Relaxed point defects in AlIn7P8 (F-43m)

Each is one defect in a periodic cell, named by the atoms that it adds and removes. Nearby atoms may have rearranged, and its site needn't be the most stable one. Unless it was free, the lattice is the bulk crystal's, which may come from another functional.

One P vacancy (Al4In28P31, charge +3), relaxed in r2SCAN:
63
Lattice="0 11.7017 0 -11.7017 0 0 0 0 11.7017" pbc="T T T"
In -5.863 0.014 0.018
In -8.783 2.915 0.025
In -2.908 2.902 0.023
In -11.687 5.841 0.018
Al -5.847 5.858 0.023
In -8.804 8.796 0.023
In -2.929 8.773 0.046
P -10.309 1.394 1.401
P -7.245 4.457 1.392
P -4.456 7.248 1.392
P -1.393 10.31 1.385
P -4.394 1.463 1.464
P -1.459 4.391 1.464
P -10.24 7.309 1.466
P -7.315 10.245 1.465
In -8.786 0.01 2.924
In -2.902 0.019 2.897
In -11.693 2.92 2.922
In -5.878 2.905 2.908
In -8.796 5.826 2.909
In -2.935 5.86 2.887
In -11.687 8.799 2.9
In -5.843 8.769 2.885
P -1.462 1.467 4.387
P -4.346 4.368 4.369
P -1.391 7.222 4.429
P -7.333 7.357 4.37
P -10.238 10.239 4.388
P -4.481 10.314 4.425
P -7.25 1.395 4.455
P -10.309 4.454 4.453
In -6.14 5.563 5.567
In -2.65 9.054 5.563
In -11.678 0.025 5.83
Al -5.837 0.031 5.848
In -8.796 2.908 5.831
Al -11.672 5.865 5.849
In -2.929 2.886 5.87
In -8.816 8.774 5.869
P -1.381 4.439 7.212
P -10.308 7.248 7.25
P -7.261 10.322 7.212
P -4.456 1.395 7.251
P -10.238 1.467 7.314
P -1.439 10.263 7.346
P -7.334 4.37 7.364
In -8.803 0.011 8.792
In -2.935 0.036 8.772
In -11.692 2.9 8.794
In -5.852 2.875 8.781
In -8.83 5.85 8.782
In -11.665 8.769 8.771
In -2.654 5.553 9.054
In -6.152 9.046 9.054
P -7.324 1.456 10.248
P -1.406 1.394 10.3
P -10.245 4.377 10.251
P -4.491 4.425 10.318
P -7.282 7.211 10.319
P -1.449 7.35 10.252
P -10.309 10.299 10.301
P -4.354 10.252 10.252
Al -11.696 0.008 11.696

One P vacancy (Al4In28P31, charge -3), relaxed in r2SCAN:
63
Lattice="0 11.7017 0 -11.7017 0 0 0 0 11.7017" pbc="T T T"
In -8.761 2.943 0.036
In -2.964 2.933 0.004
In -8.769 8.739 0.003
P -1.43 10.273 1.345
P -10.31 1.394 1.39
P -7.213 4.491 1.385
P -4.45 7.256 1.411
P -4.414 1.45 1.463
P -1.487 4.396 1.479
P -10.254 7.29 1.46
P -7.308 10.217 1.478
In -8.77 0.006 2.923
In -11.697 2.933 2.924
In -0.067 8.731 2.927
In -2.973 11.634 2.929
In -5.814 3.016 2.976
In -8.688 5.891 2.975
In -2.936 5.858 3.005
In -5.848 8.767 3.007
P -1.473 1.44 4.344
P -10.264 10.232 4.344
P -7.247 1.441 4.424
P -10.262 4.456 4.424
P -1.422 7.275 4.517
P -4.429 10.279 4.519
P -4.451 4.531 4.551
P -7.173 7.25 4.551
Al -5.844 0.039 5.811
In -2.909 2.954 5.817
Al -11.663 5.86 5.811
In -8.748 8.793 5.815
In -0.024 11.679 5.85
In -8.75 2.953 5.874
In -3.187 8.512 6.215
In -5.478 6.215 6.597
P -4.446 1.428 7.245
P -1.291 4.409 7.191
P -10.276 7.258 7.245
P -7.294 10.411 7.192
P -10.243 1.459 7.294
P -7.277 4.427 7.307
P -1.482 10.222 7.283
In -3.131 5.858 8.345
In -5.84 8.57 8.34
In -8.797 0.001 8.78
In 0.001 2.906 8.779
In -5.86 2.951 8.8
In -8.751 5.846 8.8
In -0.028 8.769 8.761
In -2.934 11.676 8.761
P -1.577 7.238 10.087
P -4.467 10.128 10.086
P -1.417 1.392 10.311
P -7.32 1.454 10.257
P -10.249 4.384 10.257
P -4.41 4.477 10.276
P -7.224 7.295 10.274
P -10.312 10.285 10.312
In -2.967 8.739 11.612
Al -5.826 5.878 11.654
In -0.075 5.862 11.654
In -5.842 11.629 11.655
Al -0.014 11.689 11.69

One P vacancy (Al4In28P31, charge +1), loosely relaxed in r2SCAN:
63
Lattice="0 11.7017 0 -11.7017 0 0 0 0 11.7017" pbc="T T T"
In -8.789 2.912 0.025
Al -5.863 5.842 0.004
In -2.945 8.765 0.004
P -10.319 1.387 1.401
P -7.254 4.451 1.405
P -4.464 7.237 1.394
P -1.406 10.297 1.375
P -4.418 1.48 1.463
P -1.48 4.388 1.468
P -10.222 7.288 1.462
P -7.314 10.225 1.466
In -8.781 0.002 2.92
In -2.925 0.009 2.889
In -0.001 2.922 2.922
In -2.976 5.821 2.93
In -5.881 8.728 2.926
In -11.692 8.78 2.889
In -5.872 2.969 2.983
In -8.738 5.832 2.982
P -1.476 1.461 4.38
P -1.392 7.216 4.427
P -10.245 10.234 4.38
P -4.49 10.311 4.428
P -7.254 1.389 4.459
P -10.316 4.45 4.459
P -4.429 4.475 4.502
P -7.236 7.282 4.495
In -2.704 9 5.611
In -11.671 0.037 5.836
In -2.943 2.923 5.841
In -8.743 2.961 5.841
In -8.784 8.766 5.841
Al -5.85 0.016 5.866
Al -11.688 5.856 5.866
In -5.636 6.085 6.196
P -1.429 4.471 7.228
P -7.23 10.271 7.228
P -4.459 1.401 7.254
P -10.214 1.487 7.317
P -7.27 4.435 7.313
P -10.302 7.244 7.253
P -1.438 10.266 7.34
In -3.04 5.833 8.713
In -5.853 8.625 8.675
In -2.966 0.003 8.785
In -5.891 2.906 8.779
In -0.035 2.922 8.788
In -8.797 5.813 8.783
In -11.696 8.74 8.781
In -8.776 11.664 8.785
P -7.332 1.441 10.249
P -1.536 7.299 10.184
P -4.414 10.154 10.169
P -1.42 1.383 10.299
P -10.261 4.37 10.251
P -4.493 4.443 10.295
P -7.257 7.212 10.292
P -10.319 10.283 10.298
In -2.928 2.925 11.691
In -0.034 5.842 11.688
In -8.775 8.775 11.687
In -5.858 11.664 11.68
Al -0.004 11.698 11.689

One P vacancy (Al4In28P31, charge -1), loosely relaxed in r2SCAN:
63
Lattice="0 11.7017 0 -11.7017 0 0 0 0 11.7017" pbc="T T T"
In -8.787 2.918 -0.001
Al -5.882 5.822 0.063
In -2.905 8.797 0.06
P -10.309 1.396 1.397
P -1.425 4.346 1.41
P -7.278 4.427 1.449
P -4.455 7.245 1.418
P -7.357 10.28 1.413
P -1.367 10.336 1.416
P -4.399 1.468 1.469
P -10.234 7.306 1.469
In -8.789 0.014 2.948
In -2.924 0.012 2.938
In -11.691 2.914 2.948
In -2.881 5.809 2.882
In -11.69 8.78 2.938
In -5.892 8.82 2.88
In -5.866 2.928 2.987
In -8.776 5.839 2.987
P -1.466 1.476 4.423
P -4.364 4.429 4.405
P -1.371 7.222 4.395
P -7.273 7.339 4.404
P -10.227 10.239 4.423
P -4.482 10.333 4.394
P -7.254 1.383 4.499
P -10.319 4.448 4.499
In -3.224 8.48 5.724
In -8.706 2.997 5.894
In -2.929 2.962 5.889
Al -0.04 5.868 5.866
In -5.365 6.338 5.866
In -8.742 8.774 5.887
In -0.068 11.636 5.887
Al -5.836 11.661 5.868
P -7.104 4.598 7.184
P -1.637 10.068 7.219
P -4.456 1.395 7.253
P -10.241 1.462 7.313
P -1.551 4.608 7.317
P -10.308 7.247 7.255
P -7.097 10.15 7.317
In -5.869 2.987 8.729
In -8.715 5.833 8.729
In -0.068 8.755 8.744
In -2.947 11.637 8.746
In -0.073 2.971 8.755
In -3.312 6.113 8.822
In -5.588 8.389 8.823
In -8.731 11.631 8.755
P -7.321 1.486 10.193
P -10.219 4.382 10.192
P -1.514 7.312 10.248
P -4.39 10.19 10.247
P -1.413 1.366 10.262
P -10.337 10.288 10.26
P -4.504 4.429 10.366
P -7.275 7.2 10.366
Al -11.697 0.005 11.676
In -5.861 0.017 11.661
In -2.933 2.893 11.674
In -11.686 5.843 11.662
In -8.81 8.772 11.674

One P vacancy (Al4In28P31, charge +2, atomic moments summing to 0.4 μB), relaxed in r2SCAN:
63
Lattice="0 11.7017 0 -11.7017 0 0 0 0 11.7017" pbc="T T T"
In -8.785 2.918 0.023
In -2.917 2.915 0.002
Al -5.855 5.848 0.017
In -8.787 8.787 0.003
In -2.929 8.774 0.033
P -10.308 1.396 1.406
P -7.25 4.453 1.403
P -4.458 7.244 1.395
P -1.394 10.309 1.384
P -4.402 1.463 1.459
P -1.465 4.387 1.461
P -10.24 7.302 1.459
P -7.315 10.238 1.462
In -8.782 0.005 2.924
In -2.912 0.008 2.901
In -11.698 2.921 2.925
In -5.876 2.924 2.935
In -8.778 5.828 2.935
In -2.942 5.846 2.9
In -11.695 8.791 2.901
In -5.856 8.76 2.901
P -1.466 1.461 4.386
P -4.371 4.397 4.403
P -1.394 7.218 4.435
P -7.307 7.334 4.404
P -10.242 10.238 4.385
P -4.485 10.309 4.435
P -7.254 1.395 4.458
P -10.308 4.449 4.458
In -2.715 8.989 5.629
In -11.685 0.019 5.835
In -8.777 2.926 5.84
In -5.925 5.779 5.804
Al -5.845 0.024 5.855
In -2.929 2.903 5.859
Al -11.679 5.858 5.854
In -8.802 8.776 5.86
P -1.403 4.458 7.219
P -7.245 10.301 7.219
P -4.456 1.402 7.252
P -10.236 1.468 7.32
P -10.301 7.245 7.252
P -1.446 10.257 7.349
P -7.315 4.388 7.351
In -2.943 0.028 8.781
In -5.864 2.89 8.788
In -0.016 2.918 8.79
In -8.813 5.838 8.788
In -11.675 8.76 8.78
In -8.785 11.687 8.789
In -2.85 5.722 8.877
In -5.981 8.851 8.875
P -7.329 1.451 10.248
P -10.253 4.375 10.25
P -1.481 7.335 10.228
P -4.369 10.221 10.228
P -1.406 1.392 10.302
P -4.493 4.437 10.311
P -7.266 7.21 10.311
P -10.311 10.296 10.301
Al -11.694 0.008 11.697
In -0.012 5.84 11.698
In -5.864 11.692 11.697

One P vacancy (Al4In28P31, charge -2, atomic moments summing to 0.5 μB), relaxed in r2SCAN:
63
Lattice="0 11.7017 0 -11.7017 0 0 0 0 11.7017" pbc="T T T"
In -8.769 2.935 0.025
P -10.308 1.395 1.391
P -7.225 4.481 1.394
P -4.451 7.254 1.41
P -1.415 10.286 1.351
P -4.411 1.466 1.466
P -1.488 4.402 1.471
P -10.237 7.293 1.466
P -7.303 10.212 1.47
In -8.768 0.001 2.915
In -11.7 2.936 2.916
In -0.049 8.746 2.925
In -2.954 11.656 2.922
In -5.832 3.007 2.987
In -8.695 5.874 2.991
In -2.925 5.87 2.992
In -5.835 8.776 2.994
P -7.254 1.426 4.432
P -1.466 1.452 4.352
P -10.28 4.452 4.435
P -10.25 10.236 4.353
P -4.431 4.527 4.542
P -1.418 7.286 4.501
P -4.422 10.296 4.492
P -7.169 7.267 4.552
Al -5.832 0.026 5.807
In -2.921 2.936 5.824
Al -11.682 5.873 5.809
In -8.765 8.78 5.824
In -0.013 11.689 5.849
In -8.76 2.945 5.866
In -3.174 8.549 6.151
In -5.515 6.168 6.467
P -4.449 1.412 7.247
P -1.356 4.447 7.196
P -10.292 7.253 7.247
P -7.256 10.349 7.194
P -10.237 1.465 7.306
P -7.283 4.42 7.295
P -1.477 10.228 7.269
In -5.805 8.564 8.449
In -3.156 5.874 8.457
In -5.872 2.936 8.784
In -0.02 2.923 8.779
In -8.763 5.835 8.783
In -0.032 8.78 8.752
In -8.78 11.681 8.778
In -2.921 11.676 8.753
P -1.578 7.26 10.099
P -4.438 10.135 10.106
P -7.319 1.448 10.252
P -1.416 1.393 10.306
P -10.253 4.388 10.251
P -4.444 4.462 10.285
P -7.228 7.265 10.274
P -10.312 10.283 10.304
In -2.953 8.749 11.644
In -2.953 2.931 11.7
Al -5.835 5.869 11.673
In -0.064 5.865 11.661
In -8.768 8.747 11.694
In -5.841 11.641 11.665
Al -0.006 11.695 11.686

One Al vacancy (Al3In28P32, charge -3), loosely relaxed in r2SCAN:
63
Lattice="0 11.7017 0 -11.7017 0 0 0 0 11.7017" pbc="T T T"
In -8.828 2.872 0.098
In -2.857 8.844 0.079
P -1.273 10.426 1.271
P -10.358 1.345 1.392
P -7.233 4.47 1.388
P -4.445 7.256 1.387
P -4.376 1.465 1.465
P -1.462 4.378 1.458
P -10.236 7.326 1.464
P -7.324 10.242 1.458
In -8.806 0.071 2.899
In -11.632 2.897 2.9
In -5.855 2.919 2.916
In -8.782 5.848 2.917
In -2.916 5.854 2.913
In -5.847 8.788 2.912
In -0.08 8.844 2.856
In -2.856 11.62 2.854
P -1.466 1.466 4.372
P -4.387 4.393 4.384
P -7.307 7.316 4.383
P -1.39 7.257 4.443
P -10.235 10.236 4.373
P -4.445 10.312 4.442
P -7.239 1.405 4.466
P -10.297 4.463 4.466
Al -5.84 0.004 5.838
In 0.001 0.001 5.844
Al -11.698 5.862 5.839
In -2.915 8.787 5.846
In -8.797 2.905 5.868
In -2.918 2.919 5.852
In -5.851 5.85 5.85
In -8.781 8.784 5.852
P -4.468 1.406 7.238
P -1.389 4.468 7.23
P -10.295 7.234 7.237
P -7.233 10.313 7.23
P -10.248 1.453 7.342
P -7.314 4.389 7.311
P -4.385 7.317 7.308
P -1.461 10.241 7.322
In -2.902 0.07 8.805
In -5.869 2.907 8.793
In -0.1 2.871 8.828
In -8.796 5.833 8.795
In -2.918 5.846 8.78
In -11.633 8.799 8.804
In -5.856 8.784 8.78
In -8.829 11.602 8.829
P -7.342 1.454 10.245
P -10.247 4.358 10.246
P -1.468 7.326 10.235
P -4.375 10.234 10.234
P -4.467 4.463 10.295
P -7.24 7.234 10.295
P -1.394 1.343 10.357
P -10.359 10.308 10.356
In -2.903 2.895 11.63
In -8.807 8.8 11.63
In -5.846 0.001 11.698
Al -5.841 5.861 11.697
In 0.001 5.854 11.699

One Al vacancy (Al3In28P32, charge -2, atomic moments summing to 0.5 μB), loosely relaxed in r2SCAN:
63
Lattice="0 11.7017 0 -11.7017 0 0 0 0 11.7017" pbc="T T T"
In -5.844 0.003 0.002
In -8.771 2.931 0.01
In -11.698 5.858 0.002
In -2.86 8.842 0.083
P -1.29 10.412 1.301
P -1.484 4.382 1.441
P -7.223 4.478 1.394
P -4.446 7.255 1.388
P -7.32 10.218 1.441
P -10.23 1.472 1.477
P -4.366 1.463 1.462
P -10.238 7.336 1.462
In -5.85 2.91 2.908
In -0.029 2.919 2.928
In -8.791 5.851 2.908
In -2.925 5.859 2.916
In -5.843 8.776 2.915
In -0.099 8.827 2.857
In -2.875 11.603 2.857
In -8.783 11.672 2.928
P -1.487 1.44 4.386
P -4.389 4.385 4.383
P -7.316 7.312 4.383
P -1.402 7.254 4.446
P -10.261 10.214 4.387
P -4.448 10.299 4.446
P -7.251 1.401 4.452
P -10.301 4.451 4.453
Al -0.013 5.861 5.829
Al -5.84 11.69 5.83
In -11.7 0.001 5.862
In -8.808 2.894 5.866
In -2.925 2.916 5.861
In -5.852 5.85 5.851
In -8.785 8.776 5.861
In -2.91 8.792 5.855
P -4.471 1.395 7.238
P -1.397 4.477 7.222
P -10.308 7.231 7.237
P -7.224 10.305 7.222
P -7.321 4.38 7.303
P -4.382 7.319 7.31
P -1.454 10.247 7.346
P -10.249 1.452 7.355
In -2.896 0.068 8.824
In -5.862 2.91 8.784
In -0.104 2.889 8.809
In -8.792 5.84 8.784
In -2.917 5.849 8.784
In -11.633 8.806 8.824
In -5.852 8.784 8.784
In -8.813 11.597 8.809
P -7.331 1.441 10.226
P -10.26 4.371 10.226
P -1.46 7.332 10.242
P -4.369 10.241 10.242
P -4.475 4.467 10.289
P -7.235 7.227 10.288
P -1.38 1.386 10.35
P -10.316 10.322 10.351
In -2.92 2.898 11.612
In -8.804 8.782 11.612
Al -5.835 5.867 11.688

One In vacancy (Al4In27P32, charge -3), relaxed in r2SCAN:
63
Lattice="0 11.7017 0 -11.7017 0 0 0 0 11.7017" pbc="T T T"
In -8.754 2.946 0.006
In -2.95 8.749 0.029
P -10.295 1.402 1.397
P -7.234 4.466 1.415
P -4.468 7.232 1.437
P -1.396 10.303 1.397
P -4.392 1.46 1.469
P -1.469 4.393 1.469
P -10.24 7.308 1.469
P -7.306 10.23 1.469
In -8.766 0.002 2.943
In -11.696 2.933 2.942
In -5.776 2.991 3.002
In -3.024 5.742 3.025
In -8.709 5.925 3.002
In -5.957 8.676 3.026
In -0.028 8.749 2.952
In -2.95 11.672 2.951
P -1.468 1.459 4.393
P -10.241 10.231 4.393
P -7.247 1.413 4.458
P -10.287 4.452 4.458
P -1.436 7.232 4.47
P -4.467 10.265 4.469
P -4.574 4.523 4.575
P -7.178 7.126 4.574
Al -5.845 0.002 5.847
In -3.001 2.991 5.776
Al -11.697 5.853 5.847
In -8.708 8.699 5.776
In -11.695 0.005 5.861
In -8.663 3.036 5.934
In -3.023 8.677 5.959
P -7.063 4.636 7.064
P -4.456 1.412 7.248
P -1.415 4.465 7.235
P -4.572 7.128 7.18
P -10.286 7.243 7.247
P -7.235 10.287 7.235
P -10.211 1.489 7.297
P -1.467 10.232 7.307
In -5.932 3.036 8.664
In -8.662 5.768 8.664
In -3 5.926 8.71
In -5.776 8.7 8.709
In -2.941 0.003 8.768
In -0.005 2.946 8.755
In -11.697 8.757 8.767
In -8.753 11.696 8.756
P -7.294 1.49 10.213
P -10.21 4.404 10.211
P -1.468 7.306 10.243
P -4.392 10.231 10.242
P -1.395 1.403 10.297
P -4.457 4.453 10.287
P -7.245 7.243 10.288
P -10.296 10.304 10.295
Al -11.695 0.003 11.697
In -5.86 0.004 11.697
In -2.942 2.934 11.696
In -11.693 5.839 11.696
Al -5.845 5.854 11.699
In -8.766 8.758 11.696

One In vacancy (Al4In27P32, charge -2, atomic moments summing to 0.5 μB), loosely relaxed in r2SCAN:
63
Lattice="0 11.7017 0 -11.7017 0 0 0 0 11.7017" pbc="T T T"
In -8.753 2.945 0.017
In -2.938 2.925 0.005
Al -5.838 5.859 0.004
In -2.961 8.739 0.017
In -8.775 8.762 0.003
P -10.3 1.404 1.394
P -7.226 4.476 1.425
P -4.465 7.233 1.441
P -1.406 10.296 1.379
P -4.404 1.471 1.48
P -1.465 4.391 1.47
P -10.231 7.298 1.478
P -7.309 10.234 1.471
In -8.766 0.015 2.941
In -11.686 2.935 2.944
In -0.019 8.761 2.932
In -2.941 11.681 2.934
In -5.797 3.005 3.025
In -3.008 5.751 3.015
In -8.696 5.91 3.025
In -5.951 8.688 3.015
P -1.463 1.458 4.384
P -1.414 7.23 4.446
P -10.241 10.238 4.382
P -4.47 10.283 4.447
P -7.241 1.416 4.473
P -10.283 4.46 4.472
P -4.532 4.537 4.594
P -7.161 7.164 4.595
In -2.986 2.972 5.778
In -8.728 8.711 5.773
In -11.695 0.003 5.851
Al -5.834 0.008 5.852
In -8.662 3.039 5.939
Al -11.692 5.863 5.852
In -2.982 8.716 5.863
P -7.052 4.646 7.075
P -1.39 4.439 7.229
P -4.498 7.199 7.225
P -7.26 10.308 7.225
P -4.456 1.418 7.254
P -10.211 1.487 7.295
P -10.282 7.242 7.252
P -1.476 10.224 7.306
In -5.945 3.025 8.665
In -8.676 5.753 8.663
In -2.978 5.808 8.724
In -5.895 8.719 8.723
In -8.77 0.001 8.768
In -2.949 0.002 8.761
In -11.695 2.928 8.769
In -11.697 8.75 8.759
P -7.299 1.488 10.218
P -10.209 4.399 10.219
P -1.489 7.296 10.216
P -4.405 10.208 10.215
P -1.405 1.395 10.296
P -4.473 4.431 10.301
P -7.269 7.223 10.302
P -10.306 10.294 10.294
Al -11.7 0 11.693
In -5.867 0 11.693
In -11.698 5.833 11.692

One interstitial P atom (Al4In28P33, charge +1), loosely relaxed in r2SCAN:
65
Lattice="0 11.7017 0 -11.7017 0 0 0 0 11.7017" pbc="T T T"
In -8.788 2.908 0.066
P -10.323 1.38 1.431
P -4.292 1.389 1.371
P -7.161 4.545 1.439
P -4.426 7.277 1.376
P -10.315 7.414 1.367
P -1.383 10.32 1.369
P -1.455 4.396 1.457
P -7.305 10.245 1.46
In -5.811 2.585 2.903
In -0.054 2.885 2.929
In -9.104 5.906 2.898
In -2.911 5.883 2.897
In -5.822 8.788 2.901
In -0.055 8.803 2.924
In -8.822 11.642 2.927
In -2.9 11.65 2.925
P -6.556 5.129 3.545
P -4.47 4.458 4.314
P -7.247 7.23 4.32
P -1.504 1.45 4.408
P -1.406 7.254 4.449
P -10.254 10.196 4.409
P -4.448 10.295 4.449
P -7.279 1.292 4.479
P -10.402 4.432 4.472
In -8.69 3.015 5.757
In -2.876 8.825 5.827
In -11.661 0.04 5.856
In -2.982 2.907 5.869
Al -0.049 5.853 5.871
In -8.79 8.721 5.867
Al -5.85 11.648 5.873
In -5.78 5.922 6.128
P -1.431 4.438 7.241
P -7.264 10.27 7.246
P -4.489 1.375 7.264
P -10.172 1.533 7.251
P -10.323 7.214 7.264
P -1.424 10.28 7.305
P -7.308 4.39 7.374
P -4.287 7.416 7.393
In -8.786 0.022 8.741
In -11.682 2.918 8.743
In -2.914 0.012 8.77
In -5.853 2.894 8.818
In -8.806 5.846 8.816
In -2.895 5.835 8.806
In -11.69 8.788 8.768
In -5.868 8.804 8.808
P -1.453 7.329 10.228
P -4.373 10.248 10.228
P -1.374 1.408 10.276
P -7.336 1.46 10.269
P -10.238 4.362 10.271
P -4.444 4.453 10.294
P -7.253 7.257 10.296
P -10.296 10.329 10.274
Al -11.689 0.015 11.68
In -2.883 2.955 11.657
In -0.025 5.848 11.668
Al -5.801 5.902 11.662
In -8.747 8.823 11.654
In -2.91 8.791 11.695
In -5.851 11.674 11.67

One interstitial P atom (Al4In28P33, charge +3), loosely relaxed in r2SCAN:
65
Lattice="0 11.7017 0 -11.7017 0 0 0 0 11.7017" pbc="T T T"
P -10.265 1.37 1.372
P -7.275 4.488 1.361
P -4.483 7.287 1.372
P -1.362 10.276 1.36
P -4.289 1.56 1.54
P -10.244 7.306 1.484
P -7.309 10.243 1.463
P -1.561 4.292 1.558
In -11.484 2.924 2.927
In -6.055 2.93 2.922
P -2.922 2.912 2.923
In -8.771 5.853 2.927
In -2.936 6.062 2.931
In -5.872 8.777 2.926
In 0.001 8.775 2.925
In -2.924 11.488 2.922
In -8.775 11.682 2.926
P -1.543 1.564 4.284
P -4.295 4.313 4.291
P -7.315 7.312 4.382
P -10.24 10.234 4.378
P -7.283 1.372 4.475
P -10.266 4.478 4.481
P -1.377 7.286 4.479
P -4.481 10.269 4.478
Al -5.854 -0.001 5.85
In -8.774 2.924 5.868
Al -11.689 5.867 5.851
In -5.878 5.889 5.877
In -8.777 8.775 5.879
In -2.929 8.776 5.87
In -11.657 11.667 5.878
In -2.927 2.931 6.054
P -7.243 10.311 7.24
P -4.48 1.372 7.28
P -10.24 1.467 7.312
P -7.31 4.387 7.308
P -1.363 4.487 7.272
P -10.305 7.251 7.253
P -4.385 7.312 7.314
P -1.466 10.244 7.306
In -11.7 2.922 8.769
In -5.871 2.924 8.772
In -8.784 5.866 8.779
In -2.929 5.853 8.77
In -11.689 8.771 8.78
In -5.884 8.774 8.774
In -8.778 11.67 8.776
In -2.93 11.683 8.771
P -7.314 1.467 10.237
P -10.242 4.362 10.239
P -1.485 7.306 10.242
P -4.381 10.233 10.236
P -1.376 1.369 10.263
P -4.483 4.478 10.264
P -7.258 7.25 10.302
P -10.306 10.298 10.302
In -2.932 2.921 11.483
Al -11.689 -0.001 11.686
In -8.77 2.923 11.697
In -11.657 5.89 11.655
Al -5.855 5.867 11.685
In -8.785 8.771 11.686
In -2.926 8.777 11.697
In -5.88 11.667 11.655

One interstitial P atom (Al4In28P33, charge -1), loosely relaxed in r2SCAN:
65
Lattice="0 11.7017 0 -11.7017 0 0 0 0 11.7017" pbc="T T T"
Al -5.708 5.683 0.154
P -1.427 10.316 1.347
P -10.346 1.405 1.392
P -4.402 1.446 1.444
P -7.264 4.377 1.413
P -10.253 7.307 1.424
P -7.362 10.28 1.447
P -1.473 4.387 1.453
P -4.351 7.208 1.503
In -8.785 0.042 2.914
In -5.846 2.908 2.92
In -0.015 2.929 2.914
In -8.778 5.839 2.888
In -5.875 8.755 2.852
In -0.019 8.801 2.876
In -2.94 11.677 2.904
In -2.86 5.858 2.987
P -7.277 1.45 4.414
P -1.49 1.467 4.366
P -4.398 4.393 4.375
P -10.33 4.469 4.424
P -7.338 7.321 4.358
P -1.403 7.305 4.445
P -10.249 10.25 4.352
P -4.497 10.313 4.413
In -0.017 0 5.813
Al -5.868 0.075 5.764
In -8.807 2.929 5.815
In -2.94 2.938 5.844
In -5.881 5.862 5.821
Al -0.054 5.877 5.784
In -2.973 8.804 5.833
In -8.786 8.792 5.853
P -10.411 7.263 7.14
P -7.251 10.429 7.118
P -4.459 1.408 7.208
P -1.419 4.479 7.22
P -10.271 1.477 7.28
P -7.317 4.357 7.272
P -4.423 7.313 7.299
P -1.482 10.257 7.286
In -8.96 5.717 8.604
In -0.043 2.931 8.743
In -5.863 8.873 8.667
In -8.811 11.681 8.734
In -2.92 0.045 8.75
In -5.865 2.886 8.756
In -2.966 5.847 8.778
In -0.008 8.785 8.761
P -8.022 7.78 9.517
P -7.348 1.446 10.209
P -10.281 4.352 10.241
P -1.494 7.324 10.215
P -4.378 10.3 10.177
P -1.429 1.444 10.278
P -4.447 4.386 10.283
P -10.424 10.416 10.285
P -6.439 7.653 11.108
Al -0.072 0.072 11.673
In -8.8 2.887 11.697
In -2.937 2.91 11.692
In -0.035 5.858 11.674
In -3.003 8.762 11.682
In -8.888 8.859 11.676
In -5.872 11.692 11.671

One interstitial P atom (Al4In28P33, charge -3), loosely relaxed in r2SCAN:
65
Lattice="0 11.7017 0 -11.7017 0 0 0 0 11.7017" pbc="T T T"
Al -0.125 0.196 0.124
Al -5.65 5.721 0.123
P -10.289 1.457 1.436
P -7.21 4.421 1.427
P -10.201 7.349 1.41
P -4.387 7.256 1.437
P -7.333 10.216 1.407
P -1.428 10.339 1.427
P -4.38 1.469 1.468
P -1.452 4.391 1.452
In -11.685 2.927 2.915
In -5.865 2.908 2.939
In -8.762 5.87 2.904
In -2.915 5.859 2.916
In -11.681 8.787 2.904
In -5.876 8.764 2.913
In -8.781 11.671 2.916
In -2.942 11.685 2.939
P -7.252 1.415 4.434
P -1.47 1.469 4.376
P -10.29 4.409 4.386
P -4.378 4.378 4.376
P -7.333 7.331 4.419
P -1.438 7.258 4.388
P -10.219 10.215 4.418
P -4.434 10.295 4.432
Al -0.123 5.723 5.65
In 0.001 0.007 5.839
Al -5.767 0.08 5.766
In -5.842 5.848 5.839
In -8.785 2.931 5.877
In -2.939 2.908 5.862
In -2.917 8.765 5.878
In -8.82 8.73 6.053
P -10.542 7.003 6.985
P -7.098 10.451 7.099
P -1.428 4.421 7.209
P -10.221 1.428 7.334
P -4.434 1.416 7.251
P -7.333 4.437 7.331
P -4.422 7.33 7.333
P -1.408 10.216 7.331
In -11.682 2.944 8.761
In -5.878 2.931 8.781
In -2.906 5.868 8.76
In -8.772 6.061 8.772
In -6.053 8.728 8.823
In -11.485 8.777 8.772
In -8.822 11.498 8.82
In -2.916 11.672 8.779
P -8.885 8.661 8.887
P -7.335 1.428 10.218
P -10.201 4.436 10.199
P -1.412 7.35 10.198
P -4.418 10.216 10.218
P -1.438 1.457 10.29
P -4.388 4.407 10.289
P -6.986 7.002 10.544
P -10.546 10.561 10.544
In -8.772 8.776 11.485
In -5.842 0.007 11.698
In -8.761 2.945 11.68
In -2.917 2.928 11.687
In -11.688 5.863 11.686
In -2.904 8.788 11.68

One interstitial P atom (Al4In28P33, charge +2, atomic moments summing to 0.5 μB), loosely relaxed in r2SCAN:
65
Lattice="0 11.7017 0 -11.7017 0 0 0 0 11.7017" pbc="T T T"
P -7.29 4.519 1.329
P -1.333 10.263 1.329
P -10.289 1.4 1.383
P -1.426 4.425 1.425
P -10.22 7.333 1.441
P -4.451 7.264 1.382
P -4.33 1.521 1.514
P -7.314 10.238 1.479
In -11.626 2.971 2.878
In -6.117 2.95 2.895
In -8.798 5.868 2.912
In -2.879 5.928 2.877
In -11.684 8.755 2.912
In -5.858 8.753 2.916
In -2.899 11.439 2.897
In -8.8 11.694 2.916
P -3.259 2.598 3.252
P -1.518 1.521 4.327
P -4.33 4.334 4.325
P -10.289 4.465 4.449
P -7.313 7.303 4.38
P -1.384 7.263 4.448
P -10.249 10.239 4.381
P -7.292 1.379 4.47
P -4.471 10.26 4.47
Al -5.831 0.019 5.829
Al -11.67 5.882 5.826
In -8.799 2.933 5.857
In -5.895 5.875 5.891
In -8.763 8.788 5.861
In -2.917 8.752 5.857
In -11.678 11.659 5.89
In -2.898 2.952 6.111
P -10.288 7.263 7.237
P -7.223 10.329 7.219
P -4.472 1.38 7.289
P -10.249 1.466 7.309
P -7.315 4.37 7.313
P -1.332 4.518 7.287
P -4.384 7.303 7.31
P -1.48 10.238 7.313
In -11.685 2.933 8.793
In -5.859 2.932 8.798
In -8.766 5.875 8.764
In -2.916 5.867 8.794
In -11.677 8.786 8.763
In -5.864 8.789 8.76
In -8.763 11.687 8.759
In -2.918 11.694 8.797
P -7.314 1.466 10.246
P -10.221 4.405 10.216
P -1.446 7.333 10.217
P -4.384 10.241 10.246
P -1.385 1.399 10.287
P -4.451 4.465 10.287
P -7.24 7.264 10.286
P -10.288 10.312 10.286
In -2.878 2.971 11.624
Al -11.669 0.023 11.668
In -8.798 2.935 11.681
In -11.669 5.884 11.665
Al -5.828 5.883 11.667
In -8.764 8.788 11.675
In -2.916 8.757 11.681
In -5.895 11.659 11.674
